Relaxed structures from a DFT study of interstitial H near the interface of amorphous HfO2 on amorphous SiO2

They can include metastable forms and reference structures, such as a clean host or a free molecule. Learned potentials proposed many of the starting structures, and made any amorphous part.

A periodic cell (HHf40O150Si35, charge -1), relaxed in r2SCAN:
226
Lattice="11 0 0 0 11 0 0 0 24.3671" pbc="T T T"
O 5.283 10.143 0.048
O 6.976 3.676 0.052
Si 7.959 2.376 0.18
Hf 8.014 7.332 0.162
O 0.682 8.777 0.53
O 1.126 3.34 0.583
O 7.003 1.247 0.922
Hf 4.289 7.665 0.928
O 1.679 0.325 1.084
O 9.266 2.809 1.077
Hf 10.572 4.651 1.165
O 6.221 7.965 1.281
O 8.989 8.666 1.427
Hf 10.875 10.477 1.373
O 8.687 5.793 1.486
Hf 7.263 10.039 1.498
O 4.014 0.846 1.806
O 9.007 0.126 1.98
Hf 2.266 2.1 1.99
O 3.205 9.048 2.105
O 0.643 5.897 2.292
O 4.201 3.35 2.53
O 3.471 6.598 2.459
Hf 5.661 1.919 2.678
O 0.167 1.358 2.839
O 5.812 10.747 2.922
O 7.37 3.005 2.974
O 0.228 9.161 2.984
Hf 9.24 1.868 3.077
O 9.832 4.116 3.232
Hf 7.919 4.957 3.224
Hf 1.731 7.689 3.212
O 7.565 9.143 3.345
O 1.535 3.447 3.388
Hf 9.385 8.299 3.408
Hf 3.712 10.431 3.446
Hf 4.041 5.057 3.674
O 6.007 5.497 3.658
O 2.55 0.992 3.854
Hf 0.424 5.007 4.307
O 8.373 6.668 4.332
O 8.166 0.6 4.356
O 10.948 7.119 4.412
O 5.392 1.648 4.632
O 2.234 5.959 4.595
O 2.673 8.739 4.631
Hf 6.653 10.114 4.848
Hf 1.15 1.978 4.941
O 10.024 2.296 5.138
O 4.654 10.155 5.19
O 3.91 3.86 5.337
O 9.326 9.103 5.323
O 7.675 4.414 5.453
O 6.161 8.179 5.461
O 0.313 0.156 5.634
O 4.509 6.276 5.591
Hf 6.574 6.231 5.685
O 1.296 3.861 5.811
Hf 9.227 0.319 6.042
O 10.213 5.288 6.018
Hf 4.132 8.354 6.14
Hf 9.864 7.296 6.201
Hf 4.484 2.174 6.326
O 2.455 1.619 6.579
Hf 9.129 3.597 6.552
Hf 2.777 5.143 6.576
O 7.321 10.633 6.695
O 8.414 1.812 7.14
O 8.08 6.789 7.061
O 0.485 8.029 7.147
Hf 0.865 10.067 7.165
O 2.801 9.695 7.383
O 4.914 0.537 7.535
O 3.187 7 7.477
O 5.946 2.864 7.589
O 9.849 10.302 7.739
O 3.442 3.67 7.941
O 5.107 8.735 7.911
O 0.031 3.029 8
O 1.273 5.501 8.031
O 5.852 5.752 8.076
Hf 6.806 0.956 8.214
Hf 1.856 2.226 8.464
O 8.83 4.234 8.463
O 0.928 0.434 8.649
Hf 1.695 7.409 8.8
Hf 7.812 6.014 8.935
Hf 4.047 10.321 8.951
Hf 5.138 3.989 9.224
Hf 10.847 4.614 9.221
O 9.803 6.473 9.282
Hf 4.926 7.349 9.335
O 3.346 1.261 9.494
O 8.462 1.093 9.64
O 0.443 8.927 9.617
O 6.132 10.432 9.596
O 3.21 8.466 9.688
Hf 10.143 10.764 9.705
O 6.963 7.572 9.823
O 3.821 5.765 9.924
O 5.987 2.181 10.049
O 6.905 4.599 10.182
O 1.414 3.527 10.262
O 1.096 6.264 10.508
Hf 7.998 2.879 10.569
O 9.081 9.254 10.65
O 9.858 3.684 10.885
Hf 10.425 7.656 10.905
O 4.02 3.624 11.006
Hf 7.08 9.342 10.99
O 10.876 0.893 11.106
O 5.154 8.312 11.301
O 3.913 10.568 11.255
Hf 4.219 1.654 11.37
Hf 2.615 5.049 11.43
Hf 0.3 2.605 11.867
O 8.999 6.637 11.952
Si 4.199 9.288 12.196
O 7.354 10.864 12.193
O 2.394 1.879 12.326
O 7.867 2.411 12.438
O 0.364 7.937 12.589
O 5.437 1.553 12.904
O 1.041 4.346 12.961
O 3.504 5.899 12.988
O 7.28 8.219 13.017
O 2.94 8.681 13.009
Si 7 1.174 13.056
Si 8.415 7.073 13.367
O 5.214 9.74 13.415
Si 1.866 1.431 13.825
O 0.337 1.909 13.758
O 1.996 10.859 13.997
Si 0.076 7.633 14.135
O 7.726 5.886 14.216
Si 6.166 8.681 14.167
O 9.655 4.168 14.268
O 9.475 7.826 14.346
Si 0.255 4.576 14.406
Si 4.331 6.042 14.358
O 5.363 7.313 14.421
Si 2.33 9.35 14.368
O 7.408 0.929 14.606
O 5.088 4.619 14.597
O 0.442 6.157 14.637
O 2.806 2.183 14.883
O 1.003 8.658 14.96
Si 8.428 4.769 15.166
O 7.022 9.403 15.339
O 3.428 9.315 15.553
O 3.459 6.284 15.724
O 7.237 3.823 15.772
O 0.723 3.905 15.801
Si 7.639 10.875 15.787
Si 5.615 3.922 15.969
O 4.951 2.467 16.275
O 9.195 10.933 16.269
Si 3.397 2.019 16.375
O 9.183 5.444 16.426
O 0.299 1.472 16.842
O 3.086 0.531 16.891
Si 3.362 9.959 17.032
O 6.834 0.31 17.116
Si 0.896 2.981 17.109
O 5.065 4.84 17.209
Si 4.182 6.215 17.182
O 2.501 2.946 17.363
O 5.278 7.378 17.435
Si 10.007 0.693 17.46
O 4.764 9.864 17.739
O 2.347 9.095 17.942
Si 8.933 5.757 17.983
O 7.578 6.554 18.135
O 9.153 1.852 18.242
Si 6.16 10.389 18.243
O 3.064 6.492 18.319
O 0.161 3.512 18.463
O 10.155 6.636 18.544
O 7.016 9.044 18.538
Si 6.424 7.537 18.57
O 10.401 10.617 18.608
O 8.718 4.386 18.797
Si 2.592 7.899 19.021
Si 9.691 3.143 19.076
O 5.921 0.225 19.584
O 1.224 7.615 19.762
Si 10.676 7.28 19.925
O 5.908 7.136 20.054
O 3.665 8.413 20.131
Si 9.892 10.27 20.116
O 9.918 8.667 20.29
O 8.385 10.779 20.352
Si 7.006 0.515 20.73
O 9.659 2.911 20.69
O 7.192 2.106 20.788
O 10.475 6.205 21.121
Si 4.718 7.599 21.061
O 10.821 0.057 21.177
Si 8.327 2.885 21.63
O 3.911 6.331 21.651
O 7.741 4.343 21.987
O 6.462 10.986 22.136
O 5.384 8.54 22.216
H 3.917 0.355 22.566
O 1.034 1.91 22.645
Si 0.377 0.401 22.654
O 5.125 4.269 22.668
Si 10.663 6.607 22.69
O 1.044 7.514 22.665
O 2.503 4.244 22.757
Si 3.821 5.227 22.849
O 1.606 10.286 22.883
O 8.524 2.083 23.036
Si 6.625 4.637 23.142
Si 6.112 9.727 23.051
O 9.4 7.455 23.163
Si 1.93 2.939 23.54
O 6.732 6.167 23.556
Si 1.545 8.749 23.565
O 10.75 5.344 23.702
O 7.482 9.285 23.811
O 10.383 0.134 23.87
O 3.139 8.748 23.908
O 3.879 6.035 24.236
O 3.118 2.1 24.261
Hf 3.407 10.971 24.284

A periodic cell (HHf40O150Si35, charge -1), relaxed in r2SCAN:
226
Lattice="11 0 0 0 11 0 0 0 24.3671" pbc="T T T"
O 7.018 3.712 0.04
Hf 7.993 7.41 0.087
Hf 3.4 10.842 0.08
Si 7.968 2.388 0.172
O 5.288 10.047 0.3
O 0.692 8.758 0.499
O 1.184 3.295 0.56
O 6.983 1.274 0.904
Hf 4.343 7.645 0.939
O 1.659 0.28 1.144
O 9.281 2.821 1.067
Hf 10.59 4.654 1.138
O 6.266 7.854 1.334
Hf 10.828 10.44 1.338
O 8.727 5.829 1.45
O 9.01 8.72 1.382
Hf 7.241 10.054 1.48
O 3.992 0.862 1.848
O 8.996 0.163 1.951
Hf 2.231 2.076 2.016
O 3.252 9.134 2.038
O 0.668 5.889 2.273
O 4.188 3.36 2.515
O 3.475 6.646 2.476
Hf 5.661 1.94 2.691
O 0.172 1.388 2.844
O 7.375 3.02 2.959
O 0.218 9.155 2.961
O 5.819 10.778 2.954
Hf 9.243 1.884 3.07
Hf 7.919 4.987 3.15
O 9.826 4.137 3.215
Hf 1.715 7.692 3.196
O 7.565 9.145 3.319
O 1.536 3.451 3.391
Hf 9.367 8.288 3.371
Hf 3.718 10.44 3.485
O 6 5.483 3.643
Hf 4.032 5.062 3.666
O 2.54 0.993 3.885
Hf 0.419 5.01 4.297
O 8.363 6.66 4.298
O 8.178 0.604 4.351
O 10.945 7.122 4.387
O 5.382 1.689 4.641
O 2.227 5.973 4.589
O 2.707 8.751 4.583
Hf 6.673 10.104 4.845
Hf 1.143 1.989 4.961
O 10.021 2.312 5.139
O 4.677 10.166 5.218
O 3.896 3.872 5.33
O 9.31 9.098 5.293
O 6.167 8.175 5.445
O 7.662 4.414 5.451
O 0.309 0.162 5.646
O 4.512 6.278 5.585
Hf 6.578 6.219 5.657
O 1.289 3.876 5.81
Hf 9.226 0.334 6.044
O 10.206 5.3 5.999
Hf 4.145 8.354 6.136
Hf 9.861 7.309 6.184
Hf 4.479 2.194 6.338
Hf 9.116 3.615 6.541
O 2.45 1.633 6.592
Hf 2.771 5.153 6.572
O 7.324 10.643 6.694
O 8.08 6.79 7.045
O 8.412 1.825 7.14
O 0.48 8.036 7.134
Hf 0.859 10.076 7.182
O 2.799 9.702 7.375
O 4.913 0.55 7.539
O 3.18 7.01 7.463
O 5.947 2.877 7.597
O 9.839 10.305 7.738
O 3.443 3.682 7.94
O 5.109 8.737 7.906
O 0.035 3.036 8.003
O 1.269 5.509 8.03
O 5.847 5.76 8.087
Hf 6.805 0.965 8.214
Hf 1.854 2.236 8.476
O 8.835 4.25 8.453
O 0.919 0.445 8.659
Hf 1.693 7.416 8.794
Hf 7.813 6.022 8.925
Hf 4.048 10.326 8.947
Hf 5.138 4 9.23
Hf 10.842 4.621 9.221
O 9.803 6.482 9.285
Hf 4.931 7.355 9.337
O 3.345 1.262 9.497
O 8.458 1.103 9.642
O 0.442 8.934 9.604
O 6.132 10.436 9.594
O 3.212 8.471 9.681
Hf 10.132 10.777 9.706
O 6.968 7.581 9.82
O 3.822 5.773 9.926
O 5.984 2.187 10.056
O 6.912 4.605 10.182
O 1.413 3.535 10.267
O 1.098 6.274 10.506
Hf 7.991 2.883 10.584
O 9.082 9.264 10.653
O 9.854 3.686 10.885
Hf 10.428 7.665 10.905
O 4.016 3.629 11.01
Hf 7.081 9.349 10.993
O 10.866 0.896 11.114
O 5.157 8.315 11.302
O 3.917 10.569 11.256
Hf 4.218 1.657 11.372
Hf 2.613 5.058 11.432
Hf 0.298 2.608 11.87
O 9.004 6.647 11.948
Si 4.202 9.291 12.199
O 7.352 10.873 12.195
O 2.39 1.872 12.324
O 7.858 2.416 12.455
O 0.368 7.938 12.591
O 5.43 1.554 12.91
O 1.044 4.347 12.961
O 3.5 5.904 12.991
O 7.286 8.227 13.02
O 2.947 8.683 13.014
Si 6.992 1.175 13.068
Si 8.419 7.076 13.365
O 5.219 9.742 13.417
Si 1.865 1.425 13.825
O 0.339 1.908 13.759
O 1.994 10.854 14.004
Si 0.082 7.631 14.138
O 7.726 5.882 14.2
Si 6.168 8.681 14.171
O 9.659 4.168 14.262
O 9.48 7.821 14.349
Si 0.258 4.574 14.407
Si 4.333 6.043 14.359
O 5.368 7.311 14.417
Si 2.34 9.347 14.377
O 7.39 0.923 14.62
O 5.085 4.616 14.59
O 0.446 6.154 14.64
O 2.811 2.174 14.88
O 1.014 8.649 14.966
Si 8.424 4.765 15.152
O 7.017 9.4 15.349
O 3.443 9.313 15.558
O 7.237 3.812 15.749
O 3.47 6.286 15.73
O 0.725 3.896 15.798
Si 7.636 10.87 15.801
Si 5.618 3.915 15.958
O 4.96 2.458 16.264
O 9.2 10.925 16.257
Si 3.408 2.01 16.369
O 9.16 5.444 16.418
O 0.315 1.453 16.833
O 3.107 0.523 16.895
Si 3.383 9.952 17.042
O 6.849 0.297 17.145
Si 0.907 2.965 17.101
O 5.076 4.831 17.203
Si 4.199 6.21 17.186
O 2.511 2.937 17.355
O 5.303 7.367 17.44
Si 10.021 0.672 17.45
O 4.779 9.86 17.765
O 2.365 9.087 17.946
Si 8.932 5.73 17.984
O 9.172 1.827 18.238
O 7.586 6.527 18.192
O 3.086 6.486 18.327
Si 6.18 10.372 18.275
O 0.177 3.493 18.457
O 10.174 6.593 18.522
O 7.036 9.024 18.55
Si 6.431 7.523 18.595
O 10.408 10.588 18.591
O 8.728 4.35 18.785
Si 2.601 7.89 19.027
Si 9.711 3.118 19.07
O 5.949 0.18 19.636
O 1.221 7.603 19.742
Si 10.679 7.25 19.901
O 5.89 7.136 20.072
Si 9.911 10.233 20.102
O 3.649 8.404 20.158
O 9.903 8.628 20.253
O 8.425 10.773 20.38
O 9.697 2.886 20.684
Si 7.043 0.501 20.771
O 7.23 2.097 20.773
O 10.484 6.18 21.103
Si 4.708 7.596 21.092
O 10.895 10.975 21.151
Si 8.362 2.874 21.619
O 3.908 6.316 21.676
O 7.789 4.339 21.962
O 6.523 0.038 22.204
O 5.372 8.523 22.246
Si 0.421 0.373 22.623
O 1.029 1.9 22.59
O 5.175 4.259 22.643
O 1.06 7.517 22.616
Si 10.678 6.61 22.663
H 4.346 10.685 22.735
O 2.568 4.187 22.777
Si 3.865 5.201 22.865
O 1.683 10.292 22.901
O 8.546 2.085 23.036
Si 6.673 4.649 23.11
O 9.434 7.483 23.133
Si 5.882 9.841 23.087
Si 1.97 2.866 23.51
O 6.774 6.184 23.49
Si 1.567 8.724 23.542
O 10.784 5.353 23.686
O 10.416 0.107 23.829
O 7.342 9.311 23.817
O 3.149 8.676 23.911
O 3.133 1.915 24.133
O 3.944 5.991 24.264

A periodic cell (HHf40O150Si35, charge -1), relaxed in r2SCAN:
226
Lattice="11 0 0 0 11 0 0 0 24.3671" pbc="T T T"
O 6.921 3.406 0.136
Hf 7.901 7.516 0.14
Si 8.112 2.309 0.286
Hf 3.376 10.838 0.296
O 1.157 3.364 0.644
O 1.008 8.605 0.555
Hf 4.576 7.697 0.771
O 9.393 2.884 1.123
Hf 10.614 4.788 1.133
O 7.28 1.183 1.162
Hf 10.95 10.205 1.282
O 1.619 0.305 1.428
O 8.786 5.865 1.44
O 6.42 8.219 1.533
O 9.174 8.682 1.519
O 3.625 9.342 1.82
Hf 7.55 10.136 1.76
O 4.075 0.941 1.929
Hf 2.378 2.272 2.131
O 9.424 0.203 2.158
O 0.657 6.032 2.295
O 3.579 6.762 2.412
O 4.451 3.374 2.46
Hf 5.835 1.951 2.728
O 7.542 3.038 3.028
O 0.385 9.108 3.017
O 5.915 10.775 2.972
Hf 7.959 5.027 3.106
O 0.461 1.98 3.153
Hf 9.413 1.993 3.172
O 2.119 4.002 3.18
Hf 1.818 7.623 3.176
O 9.923 4.226 3.251
O 6.054 5.545 3.525
Hf 9.547 8.286 3.542
Hf 3.783 10.511 3.502
Hf 3.978 5.049 3.559
O 7.844 9.293 3.584
O 2.703 1.163 3.995
Hf 0.52 5.044 4.29
O 8.41 6.687 4.258
O 8.267 0.693 4.414
O 2.858 8.822 4.435
O 0.03 7.082 4.527
O 2.308 6.096 4.63
O 5.581 1.672 4.686
Hf 6.68 10.261 4.923
Hf 1.194 1.927 5.119
O 10.061 2.315 5.247
O 4.06 3.938 5.32
O 4.683 10.28 5.259
O 7.636 4.458 5.41
O 6.188 8.298 5.39
Hf 6.626 6.329 5.475
O 9.575 9.035 5.492
O 4.595 6.352 5.576
O 1.429 3.87 5.691
O 0.393 0.157 5.764
O 10.265 5.228 6.042
Hf 9.299 0.349 6.121
Hf 4.183 8.415 6.105
Hf 4.566 2.23 6.315
Hf 9.964 7.231 6.365
Hf 9.044 3.64 6.507
Hf 2.9 5.193 6.553
O 2.577 1.656 6.669
O 7.419 10.631 6.75
O 8.042 6.747 7.006
O 8.466 1.826 7.202
O 0.619 7.971 7.231
O 2.869 9.781 7.29
Hf 0.899 9.997 7.296
O 5.012 0.595 7.528
O 3.247 7.052 7.451
O 6.047 2.893 7.592
O 9.896 10.355 7.838
O 3.529 3.715 7.929
O 5.161 8.767 7.886
O 0.122 2.991 7.966
O 1.354 5.46 7.987
O 5.786 5.748 8.235
Hf 6.877 0.976 8.26
O 8.862 4.245 8.433
Hf 1.921 2.226 8.516
O 1.049 0.403 8.752
Hf 7.802 6.015 8.906
Hf 1.812 7.321 8.885
Hf 4.092 10.384 8.907
Hf 10.866 4.604 9.133
O 9.815 6.528 9.1
Hf 5.224 3.946 9.181
Hf 4.933 7.399 9.305
O 3.47 1.328 9.502
O 3.236 8.598 9.63
O 0.499 8.885 9.627
O 6.163 10.447 9.581
O 8.529 1.091 9.699
O 6.992 7.596 9.789
Hf 10.202 10.775 9.789
O 3.527 6 9.873
O 6.066 2.176 10.062
O 6.977 4.587 10.195
O 1.43 3.505 10.256
O 0.958 6.155 10.464
Hf 8.05 2.881 10.614
O 9.12 9.252 10.672
O 9.894 3.716 10.849
Hf 10.413 7.609 10.841
O 4.069 3.699 10.91
Hf 7.109 9.35 10.961
O 10.925 0.92 11.171
O 5.16 8.35 11.25
Hf 2.573 5.044 11.334
O 3.956 10.642 11.261
Hf 4.251 1.718 11.393
Hf 0.305 2.659 11.891
O 8.994 6.569 11.881
Si 4.218 9.328 12.153
O 7.366 10.865 12.174
O 2.434 1.994 12.352
O 7.942 2.398 12.485
O 0.426 7.808 12.505
O 3.577 5.923 12.757
O 5.489 1.595 12.909
O 7.261 8.162 12.902
O 0.967 4.387 13.022
O 2.961 8.704 12.954
Si 7.041 1.163 13.061
Si 8.428 7.058 13.289
O 5.237 9.717 13.392
Si 1.877 1.471 13.825
O 0.336 1.891 13.754
O 2.116 10.906 13.946
Si 0.089 7.649 14.061
Si 6.168 8.599 14.078
O 7.738 5.931 14.216
Si 4.324 5.99 14.155
O 9.485 7.898 14.195
O 5.363 7.237 14.334
Si 2.381 9.38 14.321
O 9.603 4.19 14.406
O 5.027 4.544 14.439
Si 0.203 4.622 14.473
O 7.427 0.85 14.602
O 0.352 6.208 14.713
O 1.008 8.72 14.841
O 2.731 2.248 14.931
Si 8.348 4.822 15.235
O 7.067 9.249 15.246
O 3.267 6.237 15.363
O 3.464 9.314 15.53
O 7.114 3.875 15.768
Si 7.544 10.743 15.75
Si 5.476 3.897 15.869
O 0.696 3.95 15.859
O 4.86 2.441 16.282
Si 3.297 1.994 16.418
O 9.042 10.81 16.384
O 8.984 5.505 16.569
O 2.99 0.476 16.843
O 0.133 1.491 16.791
O 6.494 0.084 16.92
Si 3.832 6.155 16.874
O 4.755 4.831 16.999
Si 3.224 9.895 17.03
Si 0.766 2.972 17.135
O 4.787 7.418 17.232
O 2.363 2.852 17.444
Si 9.91 0.653 17.465
O 2.052 8.984 17.668
O 6.867 6.178 17.91
O 2.584 6.272 17.869
Si 8.37 5.674 18.06
O 4.434 9.857 18.075
O 8.989 1.765 18.231
Si 5.977 10.254 18.189
Si 5.951 7.404 18.366
O 6.746 8.826 18.356
O 10.944 3.491 18.453
Si 2.005 7.625 18.563
O 10.466 10.641 18.607
O 8.414 4.25 18.808
O 0.494 7.252 18.853
O 9.041 6.801 18.963
Si 9.48 3.077 19.06
O 6.121 0.22 19.443
O 5.333 7.101 19.819
Si 10.271 7.255 19.871
O 2.801 7.924 19.919
Si 10.043 10.322 20.141
O 10.042 8.747 20.424
O 8.569 10.878 20.406
Si 7.062 0.307 20.727
O 9.474 2.798 20.667
Si 4.08 7.462 20.794
O 0.073 0.05 21.146
O 10.448 6.253 21.126
O 7.04 1.856 21.166
O 3.668 6.139 21.614
H 4.408 8.618 21.597
Si 8.266 2.733 21.756
O 6.459 10.282 21.793
O 7.727 4.207 22.138
O 1.018 7.698 22.512
Si 0.499 0.364 22.665
O 0.981 1.917 22.706
O 5.156 4.271 22.735
Si 10.654 6.749 22.667
O 2.545 4.125 22.846
Si 3.808 5.166 22.897
O 1.825 10.363 23.003
O 8.671 1.984 23.154
O 9.36 7.55 23.167
Si 6.636 4.503 23.323
Si 6.303 9.726 23.281
O 5.947 8.158 23.406
Si 1.741 8.719 23.506
Si 1.921 2.869 23.631
O 10.874 5.521 23.7
O 3.327 8.702 23.799
O 10.489 10.909 23.804
O 6.852 5.915 23.987
O 7.717 9.739 24.101
O 5.248 10.659 24.071
O 3.908 6.021 24.247
O 3.057 1.915 24.29

A periodic cell (HHf40O150Si35, net moment 1 μB), relaxed in r2SCAN:
226
Lattice="11 0 0 0 11 0 0 0 24.3671" pbc="T T T"
O 7.027 3.747 0.03
Si 7.926 2.395 0.173
Hf 8.101 7.373 0.158
Hf 3.35 10.779 0.19
O 1.157 3.34 0.618
O 6.92 1.305 0.888
Hf 4.374 7.646 0.892
O 9.232 2.795 1.09
O 1.063 8.252 1.073
Hf 10.504 4.54 1.19
O 6.301 8.015 1.194
O 1.714 0.084 1.311
O 9.095 8.781 1.382
Hf 7.214 10.105 1.453
Hf 10.783 10.437 1.465
O 8.691 5.91 1.59
O 3.634 9.331 1.813
O 8.933 0.199 1.879
O 3.984 0.925 1.854
Hf 2.178 2.046 2.038
O 0.638 5.765 2.285
O 3.457 6.728 2.433
O 4.109 3.406 2.537
O 0.086 1.28 2.701
Hf 5.605 1.984 2.697
O 5.836 10.828 2.921
O 7.342 3.021 2.976
Hf 9.191 1.882 3.094
Hf 1.53 7.632 3.067
O 0.092 9.242 3.108
O 9.769 4.085 3.237
Hf 7.873 4.98 3.276
O 7.503 9.127 3.258
O 1.408 3.343 3.424
Hf 9.289 8.27 3.39
Hf 3.698 10.446 3.469
Hf 3.993 5.127 3.658
O 5.965 5.521 3.656
O 2.489 0.987 3.894
O 8.171 0.567 4.327
Hf 0.391 4.952 4.312
O 10.871 7.074 4.324
O 2.728 8.749 4.346
O 8.313 6.672 4.399
O 5.335 1.698 4.633
O 2.179 5.939 4.552
Hf 6.646 10.083 4.825
Hf 1.137 1.951 5.037
O 10.01 2.281 5.13
O 4.655 10.17 5.191
O 3.88 3.891 5.314
O 9.22 9.083 5.3
O 6.116 8.162 5.428
O 7.636 4.414 5.463
O 4.449 6.295 5.566
O 0.282 0.129 5.69
Hf 6.517 6.223 5.742
O 1.274 3.857 5.834
Hf 9.194 0.296 6.045
O 10.177 5.276 6.007
Hf 4.07 8.364 6.077
Hf 9.801 7.277 6.169
Hf 4.455 2.219 6.338
O 2.436 1.631 6.618
Hf 9.098 3.585 6.566
Hf 2.743 5.146 6.564
O 7.274 10.636 6.668
O 8.378 1.802 7.12
O 8.05 6.802 7.077
O 0.433 8.004 7.104
Hf 0.796 10.041 7.243
O 2.753 9.708 7.31
O 3.117 7.02 7.424
O 4.878 0.554 7.515
O 5.93 2.878 7.59
O 5.054 8.725 7.85
O 9.772 10.297 7.757
O 3.422 3.68 7.93
O 10.988 3.023 7.992
O 1.245 5.48 8.034
O 5.829 5.762 8.032
Hf 6.765 0.955 8.2
Hf 1.822 2.232 8.501
O 8.788 4.226 8.467
O 0.872 0.448 8.687
Hf 1.653 7.387 8.78
Hf 7.79 6.023 8.946
Hf 4.011 10.322 8.909
Hf 5.104 3.995 9.226
Hf 10.813 4.606 9.227
O 9.779 6.464 9.283
Hf 4.89 7.361 9.303
O 3.32 1.255 9.486
O 8.422 1.109 9.626
O 3.172 8.473 9.639
O 0.409 8.923 9.557
O 6.084 10.421 9.561
Hf 10.072 10.791 9.724
O 6.921 7.582 9.796
O 3.797 5.771 9.904
O 5.953 2.186 10.042
O 6.863 4.618 10.177
O 1.381 3.517 10.263
O 1.074 6.263 10.503
Hf 7.966 2.899 10.554
O 9.049 9.249 10.645
O 9.833 3.681 10.885
Hf 10.409 7.664 10.897
O 3.983 3.622 10.995
Hf 7.039 9.338 10.975
O 10.813 0.886 11.144
O 3.882 10.565 11.246
O 5.111 8.31 11.277
Hf 4.198 1.646 11.368
Hf 2.59 5.052 11.433
Hf 0.269 2.599 11.888
O 8.997 6.625 11.936
O 7.327 10.882 12.135
Si 4.175 9.29 12.191
O 2.37 1.873 12.323
O 7.84 2.429 12.419
O 0.36 7.945 12.572
O 5.42 1.549 12.899
Si 6.989 1.179 13.026
O 1.021 4.345 12.959
O 3.476 5.888 12.994
O 7.266 8.204 12.974
O 2.936 8.68 13.032
Si 8.411 7.071 13.349
O 5.214 9.738 13.393
Si 1.863 1.43 13.833
O 0.331 1.902 13.775
O 2.017 10.862 14.021
Si 0.07 7.641 14.121
Si 6.161 8.665 14.135
O 7.724 5.9 14.222
O 9.645 4.178 14.282
O 9.469 7.837 14.319
Si 0.245 4.582 14.41
Si 4.313 6.041 14.36
O 5.347 7.309 14.391
Si 2.332 9.349 14.394
O 7.453 0.904 14.552
O 5.077 4.624 14.607
O 0.435 6.165 14.63
O 2.809 2.188 14.882
O 0.99 8.663 14.958
Si 8.423 4.788 15.183
O 7.04 9.372 15.294
O 3.414 9.297 15.597
O 3.461 6.302 15.738
Si 7.643 10.849 15.736
O 7.233 3.842 15.785
O 0.716 3.899 15.799
Si 5.611 3.936 15.981
O 4.954 2.48 16.282
O 9.177 10.898 16.288
Si 3.405 2.024 16.373
O 9.175 5.465 16.447
O 0.291 1.446 16.84
O 3.12 0.533 16.899
O 6.757 0.293 17.005
Si 0.891 2.959 17.097
Si 3.352 9.96 17.069
O 5.059 4.851 17.225
Si 4.211 6.246 17.183
O 2.493 2.933 17.361
O 5.355 7.377 17.383
Si 10.002 0.663 17.464
O 4.732 9.832 17.831
Si 8.964 5.741 18.018
O 2.314 9.133 18.001
O 9.142 1.817 18.247
O 7.64 6.574 18.234
Si 6.166 10.394 18.187
O 3.126 6.566 18.347
O 0.159 3.482 18.454
O 7.051 9.072 18.502
O 10.214 6.578 18.593
Si 6.458 7.562 18.553
O 10.4 10.595 18.625
O 8.729 4.357 18.809
Si 9.698 3.108 19.073
Si 2.592 7.935 19.068
O 6.036 0.295 19.493
O 1.25 7.606 19.854
O 5.878 7.19 20.022
Si 10.699 7.243 19.977
Si 9.954 10.236 20.147
O 3.629 8.469 20.218
O 9.925 8.629 20.314
O 8.482 10.797 20.486
Si 7.062 0.53 20.694
O 9.708 2.85 20.685
O 7.231 2.115 20.808
Si 4.711 7.597 21.066
O 10.512 6.161 21.169
O 0.016 10.944 21.165
Si 8.392 2.862 21.643
O 3.914 6.314 21.638
O 7.843 4.34 21.962
O 6.345 10.966 22.016
H 2.316 10.101 22.065
O 5.395 8.498 22.245
Si 0.57 0.48 22.582
O 0.886 2.083 22.614
O 5.229 4.303 22.597
O 2.189 10.878 22.63
O 2.608 4.177 22.805
Si 3.893 5.202 22.835
Si 10.654 6.317 22.776
Si 6.173 9.714 22.986
O 8.536 2.044 23.056
Si 6.721 4.683 23.09
O 1.19 6.806 23.128
O 9.629 7.431 23.294
O 6.879 6.218 23.477
Si 1.92 2.92 23.558
O 10.38 4.979 23.642
O 7.553 9.329 23.739
O 3.075 8.663 23.838
O 10.755 10.953 23.844
Si 1.474 8.226 23.869
O 2.986 1.884 24.219
O 4.008 5.989 24.227
O 5.307 10.232 24.274
